Relaxed crystal structures

In7Si (Im-3m), relaxed in r2SCAN:
{"group": "Im-3m", "cell": {"a": 7.388}, "sites": [["In", "6b", 0, 0.5, 0.5], ["In", "8c", 0.25, 0.25, 0.25], ["Si", "2a", 0, 0, 0]]}

In7Si (R3m), relaxed in r2SCAN:
{"group": "R3m", "cell": {"a": 3.248, "c": 66.279}, "sites": [["Si", "3a", 0, 0, 0], ["In", "3a", 0, 0, 0.0417], ["In", "3a", "2/3", "1/3", 0.0843], ["In", "3a", "1/3", "2/3", 0.1274], ["In", "3a", 0, 0, 0.17], ["In", "3a", "2/3", "1/3", 0.2131], ["In", "3a", "1/3", "2/3", 0.2563], ["In", "3a", 0, 0, 0.2992]]}

In7Si (P21/m), relaxed in r2SCAN:
{"group": "P2_1/m", "cell": {"a": 4.136, "b": 3.745, "c": 132.462, "beta": 90.87}, "sites": [["Si", "2e", 0.0026, 0.25, 0.0053], ["Si", "2e", 0.5073, 0.25, 0.0149], ["Si", "2e", 0.5124, 0.75, 0.0254], ["Si", "2e", 0.0171, 0.75, 0.035], ["Si", "2e", 0.0226, 0.25, 0.0455], ["In", "2e", 0.5285, 0.25, 0.0574], ["In", "2e", 0.0357, 0.75, 0.0691], ["In", "2e", 0.5439, 0.25, 0.0819], ["In", "2e", 0.0517, 0.75, 0.0944], ["In", "2e", 0.5602, 0.25, 0.1078], ["In", "2e", 0.0683, 0.75, 0.1207], ["In", "2e", 0.5764, 0.25, 0.1337], ["In", "2e", 0.0843, 0.75, 0.1464], ["In", "2e", 0.592, 0.25, 0.1593], ["In", "2e", 0.0995, 0.75, 0.1721], ["In", "2e", 0.6065, 0.25, 0.185], ["In", "2e", 0.1131, 0.75, 0.1978], ["In", "2e", 0.6197, 0.25, 0.2106], ["In", "2e", 0.1259, 0.75, 0.2235], ["In", "2e", 0.6318, 0.25, 0.2364], ["In", "2e", 0.1376, 0.75, 0.2493], ["In", "2e", 0.6433, 0.25, 0.2621], ["In", "2e", 0.1491, 0.75, 0.275], ["In", "2e", 0.655, 0.25, 0.2878], ["In", "2e", 0.1609, 0.75, 0.3007], ["In", "2e", 0.667, 0.25, 0.3135], ["In", "2e", 0.1732, 0.75, 0.3264], ["In", "2e", 0.6796, 0.25, 0.3392], ["In", "2e", 0.186, 0.75, 0.3521], ["In", "2e", 0.6923, 0.25, 0.365], ["In", "2e", 0.1984, 0.75, 0.3779], ["In", "2e", 0.7043, 0.25, 0.3907], ["In", "2e", 0.2101, 0.75, 0.4035], ["In", "2e", 0.7158, 0.25, 0.4164], ["In", "2e", 0.2212, 0.75, 0.4293], ["In", "2e", 0.7267, 0.25, 0.4421], ["In", "2e", 0.2318, 0.75, 0.455], ["In", "2e", 0.7371, 0.25, 0.4679], ["In", "2e", 0.2423, 0.75, 0.4807], ["In", "2e", 0.7474, 0.25, 0.4936]]}

In7Si (P21/m), relaxed in r2SCAN:
{"group": "P2_1/m", "cell": {"a": 6.259, "b": 3.806, "c": 87.487, "beta": 88.91}, "sites": [["Si", "2e", 0.1229, 0.25, 0], ["Si", "2e", 0.3745, 0.25, 0.021], ["Si", "2e", 0.6141, 0.75, 0.0211], ["Si", "2e", 0.1012, 0.25, 0.0408], ["Si", "2e", 0.875, 0.75, 0.041], ["In", "2e", 0.3113, 0.25, 0.0667], ["In", "2e", 0.6947, 0.75, 0.0686], ["In", "2e", 0.9279, 0.25, 0.0899], ["In", "2e", 0.3417, 0.75, 0.0949], ["In", "2e", 0.5835, 0.25, 0.1158], ["In", "2e", -0.0104, 0.75, 0.1198], ["In", "2e", 0.2257, 0.25, 0.1408], ["In", "2e", 0.6359, 0.75, 0.145], ["In", "2e", 0.8733, 0.25, 0.1664], ["In", "2e", 0.2824, 0.75, 0.1706], ["In", "2e", 0.5204, 0.25, 0.1919], ["In", "2e", 0.9292, 0.75, 0.1959], ["In", "2e", 0.1667, 0.25, 0.2172], ["In", "2e", 0.5777, 0.75, 0.2213], ["In", "2e", 0.8154, 0.25, 0.2427], ["In", "2e", 0.2255, 0.75, 0.2467], ["In", "2e", 0.4621, 0.25, 0.2681], ["In", "2e", 0.8726, 0.75, 0.2722], ["In", "2e", 0.1098, 0.25, 0.2936], ["In", "2e", 0.5201, 0.75, 0.2977], ["In", "2e", 0.7573, 0.25, 0.3191], ["In", "2e", 0.1673, 0.75, 0.3233], ["In", "2e", 0.4053, 0.25, 0.3446], ["In", "2e", 0.8155, 0.75, 0.3488], ["In", "2e", 0.0534, 0.25, 0.3701], ["In", "2e", 0.4634, 0.75, 0.3743], ["In", "2e", 0.7015, 0.25, 0.3956], ["In", "2e", 0.1118, 0.75, 0.3998], ["In", "2e", 0.3499, 0.25, 0.4212], ["In", "2e", 0.7597, 0.75, 0.4254], ["In", "2e", 0.9977, 0.25, 0.4468], ["In", "2e", 0.4082, 0.75, 0.451], ["In", "2e", 0.6464, 0.25, 0.4723], ["In", "2e", 0.0567, 0.75, 0.4765], ["In", "2e", 0.2949, 0.25, 0.4979]]}

In (Cmcm), no spin, relaxed in r2SCAN:
{"group": "Cmcm", "cell": {"a": 3.128, "b": 9.099, "c": 3.776}, "sites": [["In", "4c", 0, 0.1338, 0.25]]}

In7Si (P21/m), relaxed in r2SCAN:
{"group": "P2_1/m", "cell": {"a": 6.567, "b": 3.797, "c": 67.478, "beta": 87.94}, "sites": [["Si", "2e", 0.2404, 0.25, 0.0184], ["Si", "2e", 0.7447, 0.75, 0.0166], ["Si", "2e", 0.5745, 0.25, 0.0287], ["Si", "2e", 0.0684, 0.75, 0.0298], ["In", "2e", 0.6327, 0.25, 0.0668], ["In", "2e", 0.0217, 0.75, 0.0687], ["In", "2e", 0.2545, 0.25, 0.0943], ["In", "2e", 0.6709, 0.75, 0.102], ["In", "2e", 0.9127, 0.25, 0.128], ["In", "2e", 0.3117, 0.75, 0.1327], ["In", "2e", 0.5493, 0.25, 0.1596], ["In", "2e", 0.9543, 0.75, 0.1654], ["In", "2e", 0.1955, 0.25, 0.1919], ["In", "2e", 0.5937, 0.75, 0.1977], ["In", "2e", 0.8377, 0.25, 0.224], ["In", "2e", 0.2351, 0.75, 0.2299], ["In", "2e", 0.4809, 0.25, 0.2559], ["In", "2e", 0.8777, 0.75, 0.2622], ["In", "2e", 0.1248, 0.25, 0.2882], ["In", "2e", 0.5205, 0.75, 0.2943], ["In", "2e", 0.768, 0.25, 0.3202], ["In", "2e", 0.1627, 0.75, 0.3265], ["In", "2e", 0.4111, 0.25, 0.3523], ["In", "2e", 0.8053, 0.75, 0.3587], ["In", "2e", 0.0537, 0.25, 0.3844], ["In", "2e", 0.4472, 0.75, 0.3907], ["In", "2e", 0.6961, 0.25, 0.4165], ["In", "2e", 0.0894, 0.75, 0.4229], ["In", "2e", 0.3386, 0.25, 0.4487], ["In", "2e", 0.7322, 0.75, 0.455], ["In", "2e", 0.9815, 0.25, 0.4807], ["In", "2e", 0.3751, 0.75, 0.4872]]}

In7Si (Pm), relaxed in r2SCAN:
{"group": "Pm", "cell": {"a": 6.549, "b": 3.8, "c": 84.499, "beta": 90.38}, "sites": [["Si", "1a", 0.248, 0, 0.0147], ["Si", "1b", 0.7517, 0.5, 0.0161], ["Si", "1a", 0.5811, 0, 0.0248], ["Si", "1b", 0.0882, 0.5, 0.0249], ["Si", "1b", 0.7495, 0.5, 0.9887], ["Si", "1a", 0.249, 0, 0.9862], ["Si", "1b", 0.4221, 0.5, 0.9775], ["Si", "1a", 0.906, 0, 0.9781], ["Si", "1b", 0.5555, 0.5, 0.9516], ["Si", "1a", 0.7688, 0, 0.9519], ["In", "1a", 0.6591, 0, 0.0552], ["In", "1b", 0.0574, 0.5, 0.0559], ["In", "1a", 0.293, 0, 0.077], ["In", "1b", 0.7188, 0.5, 0.0829], ["In", "1a", 0.9678, 0, 0.1039], ["In", "1b", 0.3716, 0.5, 0.1074], ["In", "1a", 0.6183, 0, 0.129], ["In", "1b", 0.0277, 0.5, 0.1336], ["In", "1a", 0.279, 0, 0.1548], ["In", "1b", 0.6811, 0.5, 0.1594], ["In", "1a", 0.935, 0, 0.1805], ["In", "1b", 0.3356, 0.5, 0.1851], ["In", "1a", 0.5915, 0, 0.206], ["In", "1b", 0.9917, 0.5, 0.211], ["In", "1a", 0.2493, 0, 0.2317], ["In", "1b", 0.6478, 0.5, 0.2366], ["In", "1a", 0.9052, 0, 0.2572], ["In", "1b", 0.3026, 0.5, 0.2622], ["In", "1a", 0.5614, 0, 0.2829], ["In", "1b", 0.9586, 0.5, 0.2879], ["In", "1a", 0.217, 0, 0.3085], ["In", "1b", 0.6133, 0.5, 0.3135], ["In", "1a", 0.8723, 0, 0.3341], ["In", "1b", 0.2689, 0.5, 0.3392], ["In", "1a", 0.5285, 0, 0.3598], ["In", "1b", 0.9245, 0.5, 0.3648], ["In", "1a", 0.184, 0, 0.3854], ["In", "1b", 0.5803, 0.5, 0.3905], ["In", "1a", 0.8401, 0, 0.411], ["In", "1b", 0.2364, 0.5, 0.4161], ["In", "1a", 0.4959, 0, 0.4367], ["In", "1b", 0.8917, 0.5, 0.4417], ["In", "1a", 0.1512, 0, 0.4623], ["In", "1b", 0.5474, 0.5, 0.4674], ["In", "1a", 0.8067, 0, 0.488], ["In", "1b", 0.2023, 0.5, 0.493], ["In", "1a", 0.4616, 0, 0.5136], ["In", "1b", 0.8577, 0.5, 0.5187], ["In", "1a", 0.117, 0, 0.5393], ["In", "1b", 0.513, 0.5, 0.5443], ["In", "1a", 0.7725, 0, 0.5649], ["In", "1b", 0.1686, 0.5, 0.5699], ["In", "1a", 0.4286, 0, 0.5905], ["In", "1b", 0.8253, 0.5, 0.5957], ["In", "1a", 0.0847, 0, 0.6162], ["In", "1b", 0.4806, 0.5, 0.6212], ["In", "1a", 0.7402, 0, 0.6418], ["In", "1b", 0.1367, 0.5, 0.6469], ["In", "1a", 0.3961, 0, 0.6675], ["In", "1b", 0.7919, 0.5, 0.6725], ["In", "1a", 0.0511, 0, 0.6931], ["In", "1b", 0.4476, 0.5, 0.6981], ["In", "1a", 0.7071, 0, 0.7187], ["In", "1b", 0.1035, 0.5, 0.7238], ["In", "1a", 0.3623, 0, 0.7444], ["In", "1b", 0.7592, 0.5, 0.7493], ["In", "1a", 0.0187, 0, 0.77], ["In", "1b", 0.4167, 0.5, 0.7752], ["In", "1a", 0.6759, 0, 0.7958], ["In", "1b", 0.0723, 0.5, 0.8007], ["In", "1a", 0.3316, 0, 0.8213], ["In", "1b", 0.7283, 0.5, 0.8265], ["In", "1a", -0.013, 0, 0.8471], ["In", "1b", 0.385, 0.5, 0.8522], ["In", "1a", 0.6437, 0, 0.8727], ["In", "1b", 0.0366, 0.5, 0.8776], ["In", "1a", 0.3006, 0, 0.8977], ["In", "1b", 0.6999, 0.5, 0.9041], ["In", "1a", 0.9551, 0, 0.9245], ["In", "1b", 0.3157, 0.5, 0.9269]]}

In7Si (Fm-3m), relaxed in r2SCAN:
{"group": "Fm-3m", "cell": {"a": 9.264}, "sites": [["Si", "4a", 0, 0, 0], ["In", "4b", 0.5, 0.5, 0.5], ["In", "24d", 0, 0.25, 0.25]]}

In7Si (P21/m), relaxed in PBEsol:
{"group": "P2_1/m", "cell": {"a": 6.65, "b": 3.718, "c": 66.447, "beta": 89.11}, "sites": [["Si", "2e", 0.2479, 0.25, 0.0169], ["Si", "2e", 0.7434, 0.75, 0.0186], ["Si", "2e", 0.9177, 0.25, 0.0295], ["Si", "2e", 0.4099, 0.75, 0.03], ["In", "2e", 0.9821, 0.25, 0.068], ["In", "2e", 0.3661, 0.75, 0.0693], ["In", "2e", 0.6117, 0.25, 0.0949], ["In", "2e", 0.0283, 0.75, 0.1039], ["In", "2e", 0.2876, 0.25, 0.1289], ["In", "2e", 0.68, 0.75, 0.1342], ["In", "2e", 0.9353, 0.25, 0.1601], ["In", "2e", 0.3354, 0.75, 0.1671], ["In", "2e", 0.5952, 0.25, 0.1925], ["In", "2e", 0.987, 0.75, 0.1993], ["In", "2e", 0.2492, 0.25, 0.2245], ["In", "2e", 0.6395, 0.75, 0.2316], ["In", "2e", 0.9047, 0.25, 0.2563], ["In", "2e", 0.2933, 0.75, 0.2639], ["In", "2e", 0.5602, 0.25, 0.2884], ["In", "2e", 0.9467, 0.75, 0.2958], ["In", "2e", 0.2137, 0.25, 0.3202], ["In", "2e", 0.5998, 0.75, 0.3278], ["In", "2e", 0.868, 0.25, 0.3523], ["In", "2e", 0.2531, 0.75, 0.3599], ["In", "2e", 0.5207, 0.25, 0.3842], ["In", "2e", 0.9051, 0.75, 0.3918], ["In", "2e", 0.174, 0.25, 0.4162], ["In", "2e", 0.559, 0.75, 0.4239], ["In", "2e", 0.8279, 0.25, 0.4483], ["In", "2e", 0.2117, 0.75, 0.4559], ["In", "2e", 0.4804, 0.25, 0.4801], ["In", "2e", 0.8653, 0.75, 0.4878]]}

In7Si (R-3m), relaxed in PBEsol:
{"group": "R-3m", "cell": {"a": 3.679, "c": 211.534}, "sites": [["In", "6c", 0, 0, 0.0161], ["In", "6c", 0, 0, 0.0484], ["In", "6c", 0, 0, 0.0809], ["In", "6c", 0, 0, 0.1133], ["In", "6c", 0, 0, 0.1448], ["In", "6c", 0, 0, 0.2094], ["In", "6c", 0, 0, 0.2417], ["In", "6c", 0, 0, 0.2741], ["In", "6c", 0, 0, 0.3065], ["In", "6c", 0, 0, 0.3387], ["In", "6c", 0, 0, 0.371], ["In", "6c", 0, 0, 0.4034], ["In", "6c", 0, 0, 0.4358], ["In", "6c", 0, 0, 0.4679], ["Si", "6c", 0, 0, 0.1571], ["Si", "6c", 0, 0, 0.4944]]}
